Relaxed point defects in InScSiO5 (Pnma)

Each is one defect in a periodic cell, named by the atoms that it adds and removes. Nearby atoms may have rearranged, and its site needn't be the most stable one. Unless it was free, the lattice is the bulk crystal's, which may come from another functional.

As in place of one Si atom (AsIn16O80Sc16Si15, charge +1), loosely relaxed in r2SCAN:
128
Lattice="7.1466 -6.4629 0 7.1466 6.4629 0 0 0 14.7642" pbc="T T T"
O 5.986 -2.415 0.236
O 5.987 0.812 0.242
O 5.988 4.042 0.236
O 13.136 0.812 0.25
O 4.228 -0.797 0.821
O 11.392 -0.807 0.841
O 4.233 2.42 0.824
O 11.393 2.43 0.838
In 8.097 -2.424 1.147
In 8.097 4.04 1.148
In 0.943 0.811 1.162
In 8.081 0.813 1.158
Si 4.497 -2.413 1.286
Si 4.501 0.811 1.296
Si 11.65 0.811 1.301
Si 4.497 4.036 1.288
O 2.942 -2.412 2.189
O 10.09 -2.433 2.189
O 2.938 0.811 2.215
O 10.09 0.812 2.185
O 7.793 -4.036 2.578
O 7.8 -0.808 2.571
O 7.796 2.43 2.574
O 7.795 5.656 2.576
O 5.398 -2.406 2.697
O 5.402 0.806 2.701
O 12.548 0.809 2.717
O 5.399 4.031 2.698
Sc 9.71 -0.81 3.548
Sc 9.703 2.427 3.549
Sc 9.705 -4.029 3.57
Sc 2.561 -0.819 3.568
Sc 6.104 -4.007 3.769
Sc 6.128 -0.801 3.792
Sc 13.256 -0.836 3.774
Sc 6.122 2.416 3.789
O 8.99 -2.43 4.676
O 1.778 0.805 4.737
O 9.019 0.809 4.685
O 8.989 4.054 4.68
O 4.218 -0.793 4.818
O 11.367 -0.822 4.798
O 4.215 2.417 4.819
O 11.362 2.448 4.799
O 6.453 -5.647 5.227
O 6.535 -2.414 5.174
O 6.541 0.815 5.171
O 6.534 4.026 5.174
Si 8.092 -2.367 6.062
Si 8.085 0.81 6.064
Si 8.089 3.991 6.067
As 7.967 -5.653 6.214
In 4.536 -2.414 6.228
In 4.558 0.813 6.214
In 11.557 0.812 6.184
In 4.537 4.043 6.231
O 7.819 -0.789 6.542
O 7.83 2.411 6.548
O 7.75 -3.949 6.659
O 7.722 5.572 6.662
O 9.575 -2.404 7.14
O 9.572 4.041 7.139
O 2.363 0.805 7.204
O 9.559 0.81 7.152
O 4.756 -4.059 7.601
O 4.7 -0.784 7.625
O 11.908 -0.774 7.6
O 4.692 2.408 7.628
O 6.614 -5.645 8.076
O 6.431 -2.39 8.229
O 6.46 0.815 8.205
O 6.428 4.013 8.222
In 9.808 -4.008 8.589
In 2.68 -0.83 8.6
In 9.793 -0.792 8.56
In 9.781 2.425 8.553
Si 6.254 5.649 8.645
Si 6.248 -4.02 8.651
Si 6.206 -0.787 8.709
Si 6.203 2.414 8.711
O 7.794 5.645 9.546
O 7.791 -4.019 9.552
O 7.765 -0.794 9.578
O 7.764 2.425 9.578
O 2.942 -2.448 9.967
O 10.087 -2.391 9.964
O 2.922 0.815 9.963
O 10.07 0.817 9.956
O 5.34 -4.077 10.056
O 5.29 -0.782 10.095
O 12.489 -0.758 10.053
O 5.293 2.411 10.099
Sc 8.172 -2.408 10.965
Sc 1.008 0.816 10.958
Sc 8.163 0.818 10.966
Sc 8.172 4.042 10.966
Sc 4.623 -2.435 11.184
Sc 4.567 0.816 11.23
Sc 11.744 0.816 11.183
Sc 4.62 4.063 11.182
O 8.891 -4.032 12.051
O 1.745 -0.801 12.051
O 8.885 -0.797 12.064
O 8.884 2.429 12.065
O 6.501 -5.648 12.202
O 6.508 -2.423 12.189
O 6.489 0.813 12.196
O 6.507 4.052 12.189
O 4.204 -0.832 12.58
O 11.348 -0.81 12.569
O 11.349 2.438 12.571
O 4.203 2.459 12.58
Si 9.793 -4.028 13.458
Si 2.648 -0.808 13.459
Si 9.792 -0.8 13.463
Si 9.793 2.426 13.464
In 6.201 -4.036 13.606
In 6.206 -0.802 13.601
In 13.347 -0.798 13.605
In 6.206 2.43 13.599
O 2.913 0.814 13.915
O 10.062 0.812 13.945
O 2.896 -2.424 13.96
O 10.04 -2.412 13.96
O 8.302 -4.043 14.521
O 1.157 -0.797 14.521
O 8.297 -0.797 14.524
O 8.297 2.421 14.523

As in place of one Si atom (AsIn16O80Sc16Si15, charge -1), loosely relaxed in r2SCAN:
128
Lattice="7.1466 -6.4629 0 7.1466 6.4629 0 0 0 14.7642" pbc="T T T"
O 5.969 -2.436 0.204
O 5.974 0.814 0.236
O 13.12 0.791 0.226
O 6.013 4.041 0.252
O 4.214 -0.793 0.776
O 11.379 -0.837 0.81
O 4.233 2.434 0.805
O 11.369 2.394 0.798
In 8.135 -2.429 1.094
In 8.115 4.036 1.13
Si 4.467 -2.429 1.229
In 0.906 0.79 1.181
In 8.064 0.802 1.156
Si 4.495 0.817 1.277
Si 11.635 0.779 1.27
Si 4.497 4.031 1.303
O 2.931 -2.444 2.138
O 10.087 -2.444 2.213
O 2.94 0.813 2.158
O 10.079 0.763 2.167
O 7.791 -4.026 2.542
O 7.794 -0.841 2.546
O 7.794 2.413 2.562
O 7.8 5.627 2.565
O 5.353 -2.407 2.65
O 5.392 0.803 2.682
O 12.543 0.794 2.661
O 5.394 4.028 2.7
Sc 2.61 -0.836 3.545
Sc 9.715 2.387 3.526
Sc 9.693 -4.068 3.6
Sc 9.674 -0.855 3.591
Sc 6.094 -4.023 3.733
Sc 6.112 -0.82 3.755
Sc 13.268 -0.818 3.786
Sc 6.115 2.421 3.785
O 1.842 0.725 4.604
O 9.027 4.012 4.64
O 8.998 0.785 4.651
O 8.935 -2.505 4.774
O 4.246 -0.792 4.829
O 11.349 -0.82 4.798
O 4.231 2.38 4.813
O 11.352 2.412 4.788
O 6.411 -5.64 5.073
O 6.526 -2.398 5.073
O 6.567 0.816 5.15
O 6.545 4.009 5.155
Si 8.123 3.992 6.031
Si 8.115 0.823 6.055
In 4.53 -2.445 6.175
Si 7.974 -2.336 6.18
As 0.92 0.824 6.162
In 11.707 0.825 6.249
In 4.46 4.033 6.177
In 4.706 0.793 6.308
O 7.867 2.414 6.535
O 7.831 5.565 6.534
O 7.796 -0.739 6.603
O 9.543 -2.477 7.141
O 9.612 0.81 7.106
O 9.608 4.04 7.128
O 7.17 -3.319 7.218
O 2.761 0.729 7.231
O 4.963 -0.945 7.618
O 11.859 -0.834 7.606
O 4.753 2.523 7.628
O 4.744 -3.973 7.65
O 6.468 -5.694 8.109
O 6.409 0.896 8.185
O 6.511 4.065 8.242
In 9.812 -0.803 8.524
In 9.799 2.419 8.536
Si 6.326 -4.014 8.605
In 2.717 -0.832 8.607
In 2.738 2.4 8.594
Si 13.374 -0.798 8.689
Si 6.194 2.484 8.735
Si 6.195 -0.683 8.826
O 6.206 -2.37 9.239
O 7.867 -4.142 9.527
O 7.806 -0.658 9.502
O 7.764 2.437 9.592
O 7.794 5.678 9.571
O 2.989 -2.445 9.942
O 10.052 -2.389 9.936
O 10.048 0.816 9.944
O 2.899 0.8 10.034
O 5.404 -4.344 10.055
O 12.461 -0.804 10.078
O 5.264 2.449 10.111
O 5.265 -0.469 10.165
Sc 8.074 -2.424 10.788
Sc 4.826 -2.449 10.932
Sc 0.987 0.814 10.966
Sc 8.151 0.838 10.98
Sc 8.193 4.055 10.957
Sc 11.696 0.793 11.206
Sc 4.588 4.07 11.177
Sc 4.458 0.871 11.363
O 8.868 -3.988 12.018
O 8.856 -0.817 12.014
O 1.746 -0.834 12.06
O 8.892 2.444 12.059
O 6.491 -5.689 12.233
O 6.535 -2.426 12.167
O 6.474 0.85 12.233
O 6.52 4.051 12.181
O 11.359 2.46 12.533
O 4.218 -0.902 12.561
O 11.324 -0.869 12.592
O 4.192 2.575 12.624
Si 9.748 -4.005 13.425
Si 2.681 -0.832 13.438
Si 9.749 -0.812 13.417
Si 9.828 2.43 13.437
In 6.176 -4.047 13.568
In 6.174 -0.81 13.572
In 13.358 -0.822 13.598
In 6.224 2.447 13.604
O 2.958 0.825 13.772
O 10.063 0.799 13.882
O 2.914 -2.44 13.998
O 9.931 -2.406 13.997
O 8.285 -4.1 14.502
O 1.199 -0.781 14.522
O 8.252 -0.767 14.49
O 8.313 2.407 14.516

As in place of one Si atom (AsIn16O80Sc16Si15, atomic moments summing to 0.9 μB), loosely relaxed in r2SCAN:
128
Lattice="7.1466 -6.4629 0 7.1466 6.4629 0 0 0 14.7642" pbc="T T T"
O 5.967 -2.426 0.202
O 5.977 0.812 0.24
O 13.128 0.802 0.238
O 6.005 4.042 0.251
O 4.21 -0.787 0.794
O 11.387 -0.824 0.834
O 4.229 2.428 0.818
O 11.378 2.402 0.826
In 8.13 -2.423 1.094
In 8.065 0.805 1.149
In 8.117 4.04 1.127
Si 4.469 -2.421 1.24
In 0.912 0.8 1.169
Si 4.501 0.817 1.285
Si 11.647 0.79 1.291
Si 4.495 4.032 1.299
O 2.932 -2.431 2.161
O 10.086 -2.441 2.213
O 2.932 0.817 2.191
O 10.081 0.775 2.184
O 7.786 -4.023 2.546
O 7.792 -0.833 2.547
O 7.79 2.417 2.564
O 7.792 5.639 2.569
O 5.367 -2.402 2.659
O 5.394 0.805 2.691
O 12.552 0.801 2.692
O 5.395 4.027 2.701
Sc 2.571 -0.824 3.544
Sc 9.695 2.389 3.529
Sc 9.681 -4.048 3.594
Sc 9.675 -0.841 3.579
Sc 6.097 -4 3.74
Sc 6.115 -0.813 3.76
Sc 13.255 -0.832 3.773
Sc 6.114 2.415 3.784
O 9.014 4.023 4.649
O 1.79 0.772 4.682
O 8.984 0.769 4.682
O 8.93 -2.479 4.756
O 4.212 -0.781 4.813
O 11.358 -0.823 4.793
O 4.217 2.397 4.812
O 11.346 2.418 4.773
O 6.509 -2.39 5.121
O 6.429 -5.63 5.154
O 6.542 0.803 5.17
O 6.537 4.008 5.155
Si 8.109 3.968 6.031
Si 8.076 0.807 6.079
In 4.496 -2.428 6.166
Si 8.014 -2.336 6.16
As 0.843 0.76 6.201
In 11.621 0.819 6.21
In 4.492 4.039 6.204
In 4.62 0.803 6.257
O 7.849 2.407 6.536
O 7.79 5.529 6.58
O 7.749 -0.77 6.652
O 7.369 -3.555 7.105
O 9.58 -2.424 7.132
O 9.579 0.807 7.129
O 9.601 4.034 7.128
O 2.541 0.793 7.197
O 4.799 -3.996 7.591
O 4.855 -0.866 7.614
O 11.877 -0.799 7.606
O 4.71 2.461 7.629
O 6.56 -5.718 8.082
O 6.444 0.891 8.173
O 6.46 4.035 8.219
In 9.803 2.422 8.548
Si 6.349 -4.046 8.582
In 2.703 -0.823 8.601
In 9.823 -0.791 8.551
In 2.714 2.437 8.601
Si 6.195 2.459 8.74
Si 6.238 5.641 8.682
Si 6.202 -0.677 8.789
O 6.217 -2.373 9.036
O 7.864 -4.119 9.543
O 7.805 -0.674 9.524
O 7.765 2.446 9.592
O 7.798 5.642 9.565
O 3.003 -2.446 9.935
O 10.075 -2.38 9.949
O 5.415 -4.335 10.017
O 2.91 0.8 9.993
O 10.058 0.828 9.953
O 12.473 -0.794 10.07
O 5.285 -0.505 10.149
O 5.266 2.433 10.112
Sc 8.122 -2.414 10.828
Sc 4.845 -2.453 10.897
Sc 0.998 0.81 10.969
Sc 8.151 0.836 10.982
Sc 8.209 4.047 10.971
Sc 11.715 0.797 11.203
Sc 4.613 4.068 11.188
Sc 4.473 0.857 11.343
O 8.892 -3.997 12.019
O 8.873 -0.813 12.025
O 6.541 -2.429 12.143
O 1.76 -0.826 12.056
O 8.898 2.44 12.064
O 6.502 -5.679 12.231
O 6.477 0.846 12.228
O 6.531 4.055 12.184
O 11.368 2.465 12.519
O 4.227 -0.903 12.552
O 11.34 -0.858 12.592
O 4.206 2.56 12.621
Si 9.769 -4.007 13.434
Si 2.694 -0.83 13.439
Si 9.767 -0.805 13.428
Si 9.838 2.432 13.436
In 6.176 -4.039 13.568
In 6.18 -0.81 13.565
In 13.363 -0.814 13.604
In 6.229 2.445 13.605
O 2.964 0.822 13.79
O 10.076 0.807 13.892
O 2.93 -2.439 14.006
O 9.962 -2.403 14.001
O 8.294 -4.087 14.5
O 1.202 -0.783 14.522
O 8.264 -0.768 14.49
O 8.316 2.412 14.517

As in place of one Si atom (AsIn16O80Sc16Si15, charge +1), loosely relaxed in HSE06:
128
Lattice="7.1466 -6.4629 0 7.1466 6.4629 0 0 0 14.7642" pbc="T T T"
O 5.987 -2.416 0.233
O 5.99 0.811 0.239
O 13.137 0.811 0.245
O 5.987 4.041 0.233
O 4.241 -0.797 0.831
O 11.4 -0.805 0.845
O 4.244 2.422 0.832
O 11.403 2.43 0.844
In 8.104 -2.42 1.144
In 8.104 4.043 1.145
In 0.949 0.814 1.16
In 8.09 0.815 1.153
Si 4.506 -2.413 1.292
Si 4.512 0.812 1.302
Si 11.659 0.813 1.306
Si 4.506 4.038 1.292
O 2.95 -2.41 2.189
O 10.096 -2.428 2.188
O 2.947 0.813 2.213
O 10.098 0.814 2.185
O 7.804 -4.032 2.57
O 7.808 -0.806 2.562
O 7.806 2.431 2.565
O 7.805 5.658 2.569
O 5.408 -2.405 2.699
O 5.414 0.811 2.703
O 12.561 0.811 2.717
O 5.408 4.034 2.698
Sc 9.711 -0.803 3.548
Sc 9.707 2.428 3.55
Sc 9.711 -4.022 3.564
Sc 2.567 -0.816 3.564
Sc 6.113 -4.005 3.771
Sc 6.134 -0.797 3.791
Sc 13.262 -0.834 3.773
Sc 6.13 2.422 3.789
O 8.999 -2.424 4.675
O 1.796 0.811 4.732
O 9.02 0.811 4.677
O 8.997 4.054 4.677
O 4.229 -0.793 4.823
O 11.376 -0.821 4.802
O 4.225 2.416 4.824
O 11.374 2.444 4.802
O 6.472 -5.648 5.227
O 6.539 -2.409 5.179
O 6.546 0.816 5.173
O 6.538 4.028 5.18
Si 8.098 -2.365 6.06
Si 8.093 0.812 6.058
Si 8.095 3.991 6.062
As 7.991 -5.651 6.2
In 4.534 -2.418 6.229
In 4.577 0.81 6.218
In 11.57 0.811 6.191
In 4.535 4.041 6.231
O 7.827 -0.785 6.542
O 7.834 2.409 6.545
O 7.76 -3.956 6.636
O 7.742 5.581 6.638
O 9.569 -2.409 7.147
O 9.566 4.039 7.148
O 2.358 0.808 7.216
O 9.562 0.81 7.152
O 4.748 -4.058 7.603
O 4.698 -0.788 7.626
O 11.9 -0.779 7.602
O 4.692 2.409 7.628
O 6.594 -5.647 8.091
O 6.433 -2.391 8.224
O 6.453 0.812 8.21
O 6.429 4.012 8.221
In 9.806 -4.009 8.595
In 2.668 -0.829 8.601
In 9.781 -0.797 8.559
In 9.772 2.422 8.556
Si 6.243 5.647 8.65
Si 6.238 -4.022 8.654
Si 6.201 -0.791 8.715
Si 6.2 2.414 8.716
O 7.779 -4.02 9.557
O 7.758 -0.797 9.58
O 7.758 2.421 9.58
O 7.779 5.645 9.554
O 2.931 -2.448 9.965
O 10.08 -2.391 9.964
O 2.913 0.814 9.965
O 10.059 0.813 9.953
O 5.334 -4.075 10.06
O 5.283 -0.789 10.098
O 12.481 -0.763 10.056
O 5.286 2.415 10.101
Sc 8.166 -2.413 10.967
Sc 1.003 0.813 10.962
Sc 8.156 0.813 10.968
Sc 8.165 4.039 10.967
Sc 4.614 -2.435 11.189
Sc 4.569 0.814 11.226
Sc 11.741 0.812 11.183
Sc 4.616 4.062 11.187
O 8.88 -4.034 12.052
O 1.733 -0.804 12.052
O 8.876 -0.8 12.059
O 8.875 2.425 12.06
O 6.49 -5.651 12.209
O 6.496 -2.423 12.194
O 6.48 0.813 12.203
O 6.497 4.049 12.196
O 4.195 -0.827 12.578
O 11.343 -0.809 12.569
O 11.342 2.433 12.569
O 4.196 2.456 12.578
Si 9.785 -4.03 13.454
Si 2.638 -0.806 13.455
Si 9.784 -0.8 13.455
Si 9.784 2.426 13.455
In 6.194 -4.038 13.607
In 6.197 -0.804 13.602
In 13.342 -0.801 13.606
In 6.197 2.427 13.603
O 2.885 -2.424 13.947
O 10.033 -2.413 13.947
O 2.902 0.814 13.91
O 10.051 0.813 13.932
O 8.3 -4.04 14.524
O 1.154 -0.796 14.525
O 8.295 -0.797 14.522
O 8.295 2.424 14.522

As in place of one Si atom (AsIn16O80Sc16Si15, atomic moments summing to 0.9 μB), loosely relaxed in HSE06:
128
Lattice="7.1466 -6.4629 0 7.1466 6.4629 0 0 0 14.7642" pbc="T T T"
O 5.967 -2.43 0.201
O 5.976 0.808 0.241
O 13.127 0.8 0.239
O 6.005 4.04 0.249
O 4.219 -0.795 0.813
O 11.394 -0.827 0.845
O 4.236 2.426 0.831
O 11.385 2.402 0.84
In 8.136 -2.426 1.096
In 8.068 0.802 1.149
In 8.126 4.037 1.126
In 0.916 0.797 1.168
Si 4.481 -2.426 1.253
Si 4.508 0.812 1.293
Si 11.652 0.789 1.298
Si 4.503 4.03 1.305
O 2.94 -2.435 2.169
O 10.091 -2.444 2.217
O 2.939 0.813 2.197
O 10.089 0.77 2.191
O 7.796 -4.028 2.547
O 7.799 -0.837 2.548
O 7.799 2.414 2.562
O 7.799 5.635 2.569
O 5.378 -2.406 2.668
O 5.401 0.806 2.698
O 12.559 0.798 2.697
O 5.402 4.024 2.705
Sc 2.577 -0.831 3.541
Sc 9.702 2.384 3.532
Sc 9.689 -4.048 3.589
Sc 9.675 -0.846 3.578
Sc 6.103 -4.005 3.744
Sc 6.118 -0.812 3.766
Sc 13.255 -0.836 3.772
Sc 6.119 2.415 3.789
O 1.8 0.77 4.68
O 8.99 0.765 4.679
O 9.025 4.014 4.65
O 8.931 -2.489 4.757
O 4.219 -0.782 4.817
O 11.362 -0.826 4.799
O 4.222 2.401 4.818
O 11.359 2.413 4.775
O 6.512 -2.395 5.128
O 6.443 -5.638 5.159
O 6.546 0.802 5.174
O 6.545 4.006 5.155
Si 8.116 3.964 6.026
Si 8.085 0.805 6.073
In 4.498 -2.427 6.166
Si 8.015 -2.342 6.16
As 0.855 0.751 6.189
In 11.63 0.821 6.213
In 4.495 4.04 6.209
In 4.624 0.807 6.258
O 7.857 2.405 6.529
O 7.761 -0.771 6.635
O 7.804 5.527 6.568
O 7.367 -3.551 7.106
O 9.576 -2.427 7.133
O 9.583 0.807 7.129
O 9.604 4.032 7.13
O 2.531 0.796 7.198
O 4.797 -3.995 7.582
O 4.852 -0.857 7.608
O 11.874 -0.795 7.602
O 4.708 2.459 7.626
O 6.559 -5.715 8.084
O 6.439 0.89 8.183
O 6.453 4.038 8.22
In 9.821 -0.791 8.547
In 9.804 2.421 8.546
Si 6.349 -4.034 8.576
In 2.691 -0.82 8.601
In 2.709 2.442 8.601
Si 13.38 -0.817 8.682
Si 6.193 2.461 8.74
Si 6.192 -0.681 8.792
O 6.197 -2.368 9.04
O 7.864 -4.104 9.542
O 7.8 -0.673 9.524
O 7.763 2.451 9.589
O 7.794 5.644 9.564
O 3 -2.442 9.923
O 10.069 -2.376 9.945
O 10.054 0.826 9.943
O 5.408 -4.32 10.016
O 2.905 0.805 9.986
O 12.469 -0.796 10.068
O 5.276 -0.511 10.15
O 5.264 2.443 10.109
Sc 8.12 -2.409 10.835
Sc 4.838 -2.451 10.897
Sc 0.99 0.818 10.961
Sc 8.146 0.836 10.976
Sc 8.205 4.05 10.968
Sc 11.722 0.804 11.192
Sc 4.61 4.072 11.191
Sc 4.481 0.863 11.332
O 8.879 -3.996 12.02
O 1.751 -0.818 12.05
O 8.863 -0.807 12.026
O 6.528 -2.426 12.141
O 8.891 2.439 12.056
O 6.497 -5.677 12.234
O 6.474 0.846 12.233
O 6.523 4.055 12.19
O 11.363 2.463 12.519
O 4.22 -0.885 12.555
O 11.332 -0.849 12.586
O 4.197 2.556 12.614
Si 9.761 -4.008 13.429
Si 2.682 -0.825 13.43
Si 9.762 -0.803 13.424
Si 9.828 2.432 13.427
In 6.169 -4.039 13.569
In 6.173 -0.811 13.566
In 13.354 -0.814 13.606
In 6.223 2.442 13.61
O 2.949 0.824 13.792
O 10.065 0.81 13.889
O 2.913 -2.437 13.984
O 9.959 -2.403 13.988
O 8.293 -4.081 14.508
O 1.197 -0.785 14.525
O 8.267 -0.773 14.499
O 8.311 2.412 14.521

As in place of one Si atom (AsIn16O80Sc16Si15, charge -1), loosely relaxed in HSE06:
128
Lattice="7.1466 -6.4629 0 7.1466 6.4629 0 0 0 14.7642" pbc="T T T"
O 5.968 -2.438 0.201
O 5.972 0.811 0.235
O 13.12 0.791 0.225
O 6.012 4.04 0.247
O 4.223 -0.799 0.793
O 11.385 -0.839 0.82
O 4.24 2.431 0.816
O 11.376 2.393 0.811
In 8.143 -2.433 1.094
In 8.123 4.034 1.126
Si 4.477 -2.433 1.24
In 0.911 0.789 1.175
In 8.068 0.8 1.154
Si 4.504 0.812 1.286
Si 11.642 0.778 1.278
Si 4.504 4.028 1.307
O 2.939 -2.447 2.144
O 10.093 -2.447 2.216
O 2.948 0.809 2.165
O 10.085 0.758 2.172
O 7.8 -4.032 2.539
O 7.802 -0.846 2.543
O 7.803 2.41 2.557
O 7.804 5.625 2.558
O 5.365 -2.412 2.656
O 5.402 0.806 2.687
O 12.55 0.79 2.665
O 5.403 4.025 2.7
Sc 2.609 -0.842 3.545
Sc 9.721 2.382 3.528
Sc 9.698 -4.07 3.599
Sc 9.674 -0.862 3.59
Sc 6.1 -4.029 3.734
Sc 6.116 -0.819 3.759
Sc 13.27 -0.821 3.784
Sc 6.122 2.422 3.792
O 1.847 0.721 4.606
O 9.039 4.004 4.642
O 9.005 0.78 4.65
O 8.938 -2.515 4.778
O 4.254 -0.796 4.826
O 11.354 -0.828 4.8
O 4.237 2.383 4.816
O 11.366 2.404 4.787
O 6.421 -5.65 5.079
O 6.533 -2.405 5.078
O 6.567 0.814 5.159
O 6.555 4.011 5.154
Si 8.132 3.992 6.027
Si 8.122 0.824 6.051
In 4.534 -2.448 6.169
Si 7.978 -2.341 6.18
As 0.914 0.823 6.151
In 11.71 0.821 6.248
In 4.462 4.03 6.179
In 4.705 0.789 6.311
O 7.875 2.415 6.528
O 7.845 5.567 6.527
O 7.809 -0.742 6.589
O 9.538 -2.482 7.143
O 9.612 0.812 7.112
O 9.614 4.04 7.13
O 7.166 -3.318 7.218
O 2.764 0.732 7.247
O 4.745 -3.974 7.641
O 4.977 -0.945 7.608
O 11.854 -0.833 7.602
O 4.756 2.52 7.624
O 6.461 -5.694 8.112
O 6.405 0.898 8.193
O 6.505 4.069 8.247
In 9.811 -0.804 8.521
In 9.806 2.42 8.536
Si 6.325 -4.007 8.608
In 2.696 -0.825 8.611
In 2.741 2.402 8.597
Si 13.368 -0.795 8.693
Si 6.193 2.486 8.735
Si 6.19 -0.687 8.827
O 6.193 -2.369 9.249
O 7.87 -4.13 9.526
O 7.802 -0.659 9.499
O 7.764 2.443 9.588
O 7.788 5.684 9.575
O 2.986 -2.438 9.932
O 10.045 -2.386 9.933
O 10.041 0.815 9.938
O 2.894 0.807 10.04
O 5.394 -4.331 10.061
O 12.452 -0.804 10.078
O 5.261 2.46 10.11
O 5.257 -0.471 10.163
Sc 8.071 -2.419 10.794
Sc 4.822 -2.443 10.93
Sc 0.982 0.822 10.964
Sc 8.144 0.838 10.971
Sc 8.188 4.056 10.954
Sc 11.701 0.799 11.198
Sc 4.58 4.074 11.18
Sc 4.467 0.876 11.354
O 8.852 -3.98 12.019
O 8.843 -0.812 12.015
O 1.737 -0.831 12.052
O 8.882 2.443 12.052
O 6.485 -5.685 12.239
O 6.521 -2.423 12.166
O 6.471 0.85 12.239
O 6.51 4.051 12.185
O 11.352 2.459 12.531
O 4.212 -0.888 12.562
O 11.314 -0.861 12.587
O 4.182 2.573 12.616
Si 9.74 -4.004 13.419
Si 2.671 -0.828 13.428
Si 9.741 -0.809 13.412
Si 9.817 2.43 13.427
In 6.167 -4.045 13.569
In 6.17 -0.811 13.573
In 13.348 -0.821 13.598
In 6.217 2.446 13.608
O 2.944 0.827 13.762
O 10.048 0.802 13.876
O 2.9 -2.438 13.979
O 9.928 -2.405 13.984
O 8.285 -4.094 14.507
O 1.197 -0.783 14.522
O 8.253 -0.773 14.498
O 8.307 2.408 14.517
